Relaxed structures from a DFT study of CHCHCHCC adsorbed on Si-terminated CoSi2(111)

They can include metastable forms and reference structures, such as a clean host or a free molecule. Learned potentials proposed many of the starting structures, and made any amorphous part.

A slab (C5Co36H3Si72), relaxed in rev-vdW-DF2 with the first 54 atoms held:
116
Lattice="11.3475 0 0 -5.6737 9.8272 0 0 0 27.5" pbc="T T F"
Si 0 2.184 6
Si 3.783 2.184 6
Si 7.565 2.184 6
Si -1.891 5.46 6
Si 1.891 5.46 6
Si 5.674 5.46 6
Si -3.782 8.735 6
Si 0 8.735 6
Si 3.783 8.735 6
Co 1.891 1.092 6.772
Co 5.674 1.092 6.772
Co 9.456 1.092 6.772
Co 0 4.368 6.772
Co 3.783 4.368 6.772
Co 7.565 4.368 6.772
Co -1.891 7.643 6.772
Co 1.891 7.643 6.772
Co 5.674 7.643 6.772
Si 0 0 7.544
Si 3.783 0 7.544
Si 7.565 0 7.544
Si -1.891 3.276 7.544
Si 1.891 3.276 7.544
Si 5.674 3.276 7.544
Si -3.783 6.552 7.544
Si 0 6.552 7.544
Si 3.783 6.552 7.544
Si 1.891 1.092 9.088
Si 5.674 1.092 9.088
Si 9.456 1.092 9.088
Si 0 4.368 9.088
Si 3.783 4.368 9.088
Si 7.565 4.368 9.088
Si -1.891 7.643 9.088
Si 1.891 7.643 9.088
Si 5.674 7.643 9.088
Co 0 0 9.861
Co 3.783 0 9.861
Co 7.565 0 9.861
Co -1.891 3.276 9.861
Co 1.891 3.276 9.861
Co 5.674 3.276 9.861
Co -3.783 6.552 9.861
Co 0 6.552 9.861
Co 3.783 6.552 9.861
Si 0 2.184 10.633
Si 3.783 2.184 10.633
Si 7.565 2.184 10.633
Si -1.891 5.46 10.633
Si 1.891 5.46 10.633
Si 5.674 5.46 10.633
Si -3.782 8.735 10.633
Si 0 8.735 10.633
Si 3.783 8.735 10.633
Si -1.869 3.276 12.188
Si 1.923 3.26 12.183
Si 5.703 3.271 12.191
Si 0.022 6.544 12.186
Si 3.814 6.54 12.184
Si -3.764 6.551 12.183
Si -5.639 9.807 12.197
Si -1.879 9.803 12.194
Si 1.922 9.799 12.194
Co 0.024 2.182 12.923
Co 3.812 2.167 12.926
Co 7.592 2.16 12.929
Co 1.917 5.448 12.925
Co -1.874 5.47 12.947
Co 0.011 8.722 12.936
Co 5.696 5.461 12.964
Co -3.761 8.717 12.978
Co 3.82 8.714 12.955
Si 1.911 1.084 13.708
Si 5.69 1.078 13.709
Si 9.483 1.076 13.7
Si 0.009 4.362 13.689
Si 3.796 4.355 13.688
Si 7.582 4.357 13.672
Si 1.906 7.633 13.692
Si -1.871 7.641 13.769
Si 5.701 7.631 13.781
Si 0.017 2.193 15.221
Si 3.804 2.188 15.231
Si 7.584 2.151 15.233
Si 1.87 5.425 15.211
Si -1.886 5.468 15.249
Si 0.012 8.722 15.249
Si 5.635 5.454 15.271
Si -3.758 8.699 15.297
Si 3.812 8.687 15.264
Co 1.918 1.088 16.01
Co 5.694 1.08 16.023
Co 9.471 1.057 16.003
Co 7.556 4.332 15.95
Co -0.018 4.359 16.004
Co 3.762 4.361 15.991
Co 1.909 7.628 15.983
Co 5.727 7.641 16.155
Co -1.836 7.669 16.156
Si 0.026 0.103 16.648
Si 9.448 3.242 16.647
Si 0.073 6.527 16.647
Si 3.805 0.059 16.68
Si 1.88 3.269 16.682
Si 5.663 3.264 16.659
Si 7.605 6.436 16.692
Si 1.905 9.813 16.677
Si 3.671 6.477 16.783
C 4.812 7.181 17.997
C -2.713 7.023 18.085
C 5.856 7.827 18.334
H -1.962 6.332 18.487
C -3.171 8.014 19.03
C -4.48 8.394 19.153
H -2.447 8.441 19.733
H -4.778 9.136 19.899

A slab (C5Co36H3Si72), relaxed in rev-vdW-DF2 with the first 54 atoms held:
116
Lattice="11.3475 0 0 -5.6737 9.8272 0 0 0 27.5" pbc="T T F"
Si 0 2.184 6
Si 3.783 2.184 6
Si 7.565 2.184 6
Si -1.891 5.46 6
Si 1.891 5.46 6
Si 5.674 5.46 6
Si -3.782 8.735 6
Si 0 8.735 6
Si 3.783 8.735 6
Co 1.891 1.092 6.772
Co 5.674 1.092 6.772
Co 9.456 1.092 6.772
Co 0 4.368 6.772
Co 3.783 4.368 6.772
Co 7.565 4.368 6.772
Co -1.891 7.643 6.772
Co 1.891 7.643 6.772
Co 5.674 7.643 6.772
Si 0 0 7.544
Si 3.783 0 7.544
Si 7.565 0 7.544
Si -1.891 3.276 7.544
Si 1.891 3.276 7.544
Si 5.674 3.276 7.544
Si -3.783 6.552 7.544
Si 0 6.552 7.544
Si 3.783 6.552 7.544
Si 1.891 1.092 9.088
Si 5.674 1.092 9.088
Si 9.456 1.092 9.088
Si 0 4.368 9.088
Si 3.783 4.368 9.088
Si 7.565 4.368 9.088
Si -1.891 7.643 9.088
Si 1.891 7.643 9.088
Si 5.674 7.643 9.088
Co 0 0 9.861
Co 3.783 0 9.861
Co 7.565 0 9.861
Co -1.891 3.276 9.861
Co 1.891 3.276 9.861
Co 5.674 3.276 9.861
Co -3.783 6.552 9.861
Co 0 6.552 9.861
Co 3.783 6.552 9.861
Si 0 2.184 10.633
Si 3.783 2.184 10.633
Si 7.565 2.184 10.633
Si -1.891 5.46 10.633
Si 1.891 5.46 10.633
Si 5.674 5.46 10.633
Si -3.782 8.735 10.633
Si 0 8.735 10.633
Si 3.783 8.735 10.633
Si 7.59 0 12.181
Si 1.927 3.24 12.189
Si -1.867 3.252 12.194
Si 5.708 3.293 12.197
Si -3.762 6.536 12.19
Si 0.02 6.527 12.185
Si 3.804 6.556 12.191
Si -5.655 9.811 12.179
Si -1.882 9.81 12.189
Co 0.026 2.159 12.937
Co 3.834 2.168 12.932
Co 7.581 2.182 12.948
Co -1.871 5.437 12.932
Co 1.915 5.421 12.923
Co 0.016 8.726 12.929
Co 5.687 5.488 12.968
Co -3.784 8.713 12.95
Co 3.803 8.744 12.966
Si 1.883 7.606 13.646
Si 1.92 1.076 13.689
Si 5.712 1.071 13.732
Si 9.471 1.099 13.737
Si 0.012 4.334 13.716
Si 3.806 4.353 13.714
Si 7.57 4.368 13.722
Si -1.884 7.625 13.692
Si 5.671 7.663 13.781
Si 3.873 2.157 15.242
Si -1.871 5.445 15.236
Si 1.897 5.398 15.231
Si -0.021 8.688 15.224
Si 3.704 8.696 15.219
Si 0.065 2.129 15.253
Si 7.591 2.192 15.264
Si 5.672 5.534 15.292
Si -3.77 8.724 15.263
Co 1.852 7.578 15.927
Co 1.996 1.088 15.979
Co 0.024 4.309 16.03
Co 3.822 4.333 16.02
Co 7.543 4.4 16.025
Co -1.898 7.613 15.999
Co 5.767 1.048 16.063
Co 9.471 1.182 16.056
Co 5.615 7.715 16.164
Si 1.943 3.258 16.672
Si 5.694 3.255 16.704
Si -1.916 3.362 16.66
Si -0.008 6.505 16.678
Si 3.71 6.482 16.675
Si 7.542 6.575 16.709
Si -1.819 9.803 16.668
C 4.575 9.376 16.846
Si 1.841 9.67 16.816
Si -5.033 9.771 17.29
C 3.518 9.78 17.767
C 0.552 0.084 19.123
C 9.416 0.344 19.088
H 1.46 0.192 19.723
C 10.685 0.306 19.737
H 8.56 0.687 19.676
H 10.68 0.546 20.806

A slab (C5Co36H3Si72), relaxed in rev-vdW-DF2 with the first 54 atoms held:
116
Lattice="11.3475 0 0 -5.6737 9.8272 0 0 0 27.5" pbc="T T F"
Si 0 2.184 6
Si 3.783 2.184 6
Si 7.565 2.184 6
Si -1.891 5.46 6
Si 1.891 5.46 6
Si 5.674 5.46 6
Si -3.782 8.735 6
Si 0 8.735 6
Si 3.783 8.735 6
Co 1.891 1.092 6.772
Co 5.674 1.092 6.772
Co 9.456 1.092 6.772
Co 0 4.368 6.772
Co 3.783 4.368 6.772
Co 7.565 4.368 6.772
Co -1.891 7.643 6.772
Co 1.891 7.643 6.772
Co 5.674 7.643 6.772
Si 0 0 7.544
Si 3.783 0 7.544
Si 7.565 0 7.544
Si -1.891 3.276 7.544
Si 1.891 3.276 7.544
Si 5.674 3.276 7.544
Si -3.783 6.552 7.544
Si 0 6.552 7.544
Si 3.783 6.552 7.544
Si 1.891 1.092 9.088
Si 5.674 1.092 9.088
Si 9.456 1.092 9.088
Si 0 4.368 9.088
Si 3.783 4.368 9.088
Si 7.565 4.368 9.088
Si -1.891 7.643 9.088
Si 1.891 7.643 9.088
Si 5.674 7.643 9.088
Co 0 0 9.861
Co 3.783 0 9.861
Co 7.565 0 9.861
Co -1.891 3.276 9.861
Co 1.891 3.276 9.861
Co 5.674 3.276 9.861
Co -3.783 6.552 9.861
Co 0 6.552 9.861
Co 3.783 6.552 9.861
Si 0 2.184 10.633
Si 3.783 2.184 10.633
Si 7.565 2.184 10.633
Si -1.891 5.46 10.633
Si 1.891 5.46 10.633
Si 5.674 5.46 10.633
Si -3.782 8.735 10.633
Si 0 8.735 10.633
Si 3.783 8.735 10.633
Si -1.859 3.264 12.188
Si 1.921 3.256 12.188
Si 5.687 3.262 12.197
Si 0.031 6.525 12.191
Si 3.806 6.534 12.181
Si -3.77 6.552 12.199
Si -5.641 9.81 12.192
Si -1.871 9.812 12.186
Si 1.915 9.807 12.184
Co 0.029 2.167 12.932
Co 7.595 2.171 12.915
Co -1.879 5.449 12.929
Co 0.021 8.71 12.933
Co 3.808 8.717 12.931
Co 3.796 2.163 12.951
Co 1.925 5.433 12.958
Co 5.684 5.45 12.953
Co -3.763 8.736 12.97
Si 5.694 1.076 13.682
Si 9.477 1.082 13.692
Si 0.013 4.358 13.691
Si 7.574 4.358 13.702
Si -1.877 7.634 13.708
Si 1.918 7.623 13.703
Si 5.689 7.635 13.738
Si 1.902 1.091 13.773
Si 3.806 4.342 13.753
Si 0 2.169 15.234
Si 7.59 2.169 15.211
Si -1.881 5.472 15.239
Si 0.052 8.699 15.234
Si 3.787 8.763 15.219
Si 3.779 2.144 15.255
Si 1.92 5.446 15.259
Si 5.66 5.468 15.273
Si -3.77 8.766 15.292
Co 5.678 1.055 15.972
Co 9.462 1.106 16.006
Co -0.003 4.379 15.978
Co 7.575 4.38 16.003
Co 1.94 7.626 16.008
Co -1.879 7.668 16.012
Co 3.839 4.306 16.113
Co 5.669 7.647 16.061
Co 1.86 1.135 16.175
Si 5.795 3.185 16.627
Si 7.572 0.006 16.671
Si -1.894 3.296 16.675
Si 1.779 3.296 16.728
Si -3.77 6.551 16.664
Si 0.01 6.558 16.669
Si 5.62 9.823 16.683
Si -1.829 9.823 16.78
Si 3.808 6.652 16.895
C 3.502 5.14 17.83
C 2.628 0.691 18.06
C 3.047 3.887 18.074
H -3.539 9.64 18.51
C 3.095 1.59 19.104
C 3.353 2.934 19.121
H 3.782 3.359 20.033
H 3.306 1.081 20.053

A slab (C5Co36H3Si72), relaxed in rev-vdW-DF2 with the first 54 atoms held:
116
Lattice="11.3475 0 0 -5.6737 9.8272 0 0 0 27.5" pbc="T T F"
Si 0 2.184 6
Si 3.783 2.184 6
Si 7.565 2.184 6
Si -1.891 5.46 6
Si 1.891 5.46 6
Si 5.674 5.46 6
Si -3.782 8.735 6
Si 0 8.735 6
Si 3.783 8.735 6
Co 1.891 1.092 6.772
Co 5.674 1.092 6.772
Co 9.456 1.092 6.772
Co 0 4.368 6.772
Co 3.783 4.368 6.772
Co 7.565 4.368 6.772
Co -1.891 7.643 6.772
Co 1.891 7.643 6.772
Co 5.674 7.643 6.772
Si 0 0 7.544
Si 3.783 0 7.544
Si 7.565 0 7.544
Si -1.891 3.276 7.544
Si 1.891 3.276 7.544
Si 5.674 3.276 7.544
Si -3.783 6.552 7.544
Si 0 6.552 7.544
Si 3.783 6.552 7.544
Si 1.891 1.092 9.088
Si 5.674 1.092 9.088
Si 9.456 1.092 9.088
Si 0 4.368 9.088
Si 3.783 4.368 9.088
Si 7.565 4.368 9.088
Si -1.891 7.643 9.088
Si 1.891 7.643 9.088
Si 5.674 7.643 9.088
Co 0 0 9.861
Co 3.783 0 9.861
Co 7.565 0 9.861
Co -1.891 3.276 9.861
Co 1.891 3.276 9.861
Co 5.674 3.276 9.861
Co -3.783 6.552 9.861
Co 0 6.552 9.861
Co 3.783 6.552 9.861
Si 0 2.184 10.633
Si 3.783 2.184 10.633
Si 7.565 2.184 10.633
Si -1.891 5.46 10.633
Si 1.891 5.46 10.633
Si 5.674 5.46 10.633
Si -3.782 8.735 10.633
Si 0 8.735 10.633
Si 3.783 8.735 10.633
Si 0.028 0 12.196
Si -1.862 3.261 12.192
Si 1.914 3.255 12.19
Si 5.696 3.259 12.19
Si -3.748 6.539 12.193
Si 0.02 6.534 12.189
Si 3.799 6.534 12.191
Si -1.872 9.812 12.178
Si 1.917 9.817 12.187
Co 3.801 2.16 12.943
Co 7.59 2.171 12.933
Co -1.863 5.438 12.944
Co 5.703 5.452 12.932
Co -3.76 8.723 12.939
Co 0.022 8.726 12.925
Co 3.806 8.725 12.937
Co 0.021 2.186 12.96
Co 1.897 5.438 12.953
Si 1.907 1.081 13.739
Si 5.694 1.077 13.7
Si 9.477 1.086 13.722
Si 3.802 4.35 13.673
Si 7.586 4.353 13.716
Si -1.868 7.633 13.696
Si 1.908 7.634 13.703
Si 5.694 7.636 13.711
Si 0.01 4.361 13.777
Si 3.817 2.122 15.246
Si 7.564 2.169 15.238
Si 5.691 5.451 15.244
Si -3.754 8.742 15.241
Si 0.04 8.727 15.219
Si 3.788 8.732 15.245
Si 0.033 2.188 15.267
Si -1.874 5.458 15.257
Si 1.897 5.459 15.259
Co 5.687 1.064 16.014
Co 9.481 1.1 16.035
Co 3.793 4.347 15.951
Co 7.58 4.364 16.027
Co 1.913 7.632 16.017
Co 5.692 7.642 16.018
Co -1.875 7.659 15.991
Co 1.878 1.078 16.098
Co -0.02 4.402 16.189
Si 1.953 3.255 16.631
Si 7.584 0.002 16.696
Si 9.39 3.242 16.703
Si 5.675 3.271 16.67
Si 3.805 6.533 16.673
Si -3.775 6.552 16.666
Si -0.004 6.639 16.683
Si 5.649 9.802 16.681
Si -1.839 9.814 16.797
C 0.564 3.925 17.888
C 2.412 0.43 17.999
H -3.596 9.231 18.256
C 1.349 3.252 18.627
C 2.517 1.192 19.237
C 2.066 2.446 19.539
H 2.977 0.647 20.071
H 2.246 2.849 20.54

A slab (C5Co36H3Si72), relaxed in rev-vdW-DF2 with the first 54 atoms held:
116
Lattice="11.3475 0 0 -5.6737 9.8272 0 0 0 27.5" pbc="T T F"
Si 0 2.184 6
Si 3.783 2.184 6
Si 7.565 2.184 6
Si -1.891 5.46 6
Si 1.891 5.46 6
Si 5.674 5.46 6
Si -3.782 8.735 6
Si 0 8.735 6
Si 3.783 8.735 6
Co 1.891 1.092 6.772
Co 5.674 1.092 6.772
Co 9.456 1.092 6.772
Co 0 4.368 6.772
Co 3.783 4.368 6.772
Co 7.565 4.368 6.772
Co -1.891 7.643 6.772
Co 1.891 7.643 6.772
Co 5.674 7.643 6.772
Si 0 0 7.544
Si 3.783 0 7.544
Si 7.565 0 7.544
Si -1.891 3.276 7.544
Si 1.891 3.276 7.544
Si 5.674 3.276 7.544
Si -3.783 6.552 7.544
Si 0 6.552 7.544
Si 3.783 6.552 7.544
Si 1.891 1.092 9.088
Si 5.674 1.092 9.088
Si 9.456 1.092 9.088
Si 0 4.368 9.088
Si 3.783 4.368 9.088
Si 7.565 4.368 9.088
Si -1.891 7.643 9.088
Si 1.891 7.643 9.088
Si 5.674 7.643 9.088
Co 0 0 9.861
Co 3.783 0 9.861
Co 7.565 0 9.861
Co -1.891 3.276 9.861
Co 1.891 3.276 9.861
Co 5.674 3.276 9.861
Co -3.783 6.552 9.861
Co 0 6.552 9.861
Co 3.783 6.552 9.861
Si 0 2.184 10.633
Si 3.783 2.184 10.633
Si 7.565 2.184 10.633
Si -1.891 5.46 10.633
Si 1.891 5.46 10.633
Si 5.674 5.46 10.633
Si -3.782 8.735 10.633
Si 0 8.735 10.633
Si 3.783 8.735 10.633
Si -1.882 3.268 12.195
Si 1.91 3.263 12.188
Si 5.701 3.254 12.185
Si 0.015 6.535 12.198
Si 3.802 6.535 12.184
Si -3.751 6.551 12.174
Si -5.644 9.814 12.183
Si -1.83 9.818 12.189
Si 1.904 9.787 12.204
Co 0.005 2.175 12.943
Co 3.809 2.179 12.928
Co 7.577 2.15 12.937
Co 5.7 5.439 12.913
Co 1.909 5.454 12.939
Co -3.715 8.744 12.913
Co -1.889 5.46 12.964
Co 0.018 8.695 12.996
Co 3.804 8.713 12.958
Si 5.724 7.637 13.635
Si 1.907 1.098 13.696
Si 5.678 1.072 13.731
Si 9.46 1.069 13.707
Si 7.571 4.338 13.709
Si 0 4.37 13.708
Si 3.795 4.363 13.697
Si -1.884 7.622 13.79
Si 1.921 7.63 13.756
Si 3.778 2.203 15.24
Si 1.88 5.429 15.241
Si 5.662 5.438 15.18
Si -3.68 8.821 15.201
Si -0.01 2.206 15.254
Si 7.558 2.156 15.254
Si -1.932 5.447 15.287
Si -0.026 8.662 15.33
Si 3.913 8.665 15.279
Co 5.946 7.64 15.882
Co 5.661 1.048 16.045
Co 9.446 1.044 16.007
Co 1.867 1.131 16
Co 7.504 4.334 16.023
Co -0.023 4.373 16.009
Co 3.787 4.402 16.01
Co 2.002 7.606 16.08
Co -1.989 7.587 16.209
Si 9.423 3.244 16.646
Si 3.749 0.063 16.699
Si 5.623 3.239 16.682
Si 1.9 3.288 16.695
Si 0.053 6.546 16.691
Si 1.88 9.806 16.669
Si 11.316 0.028 16.773
Si 3.976 6.545 16.849
Si 7.182 6.062 17.391
C 5.596 7.091 17.755
C 6.002 8.442 18.02
C -2.735 6.942 18.16
H -1.949 6.291 18.56
C -4.199 8.824 18.826
C -3.027 8.114 18.94
H -4.252 9.812 19.294
H -2.253 8.496 19.618
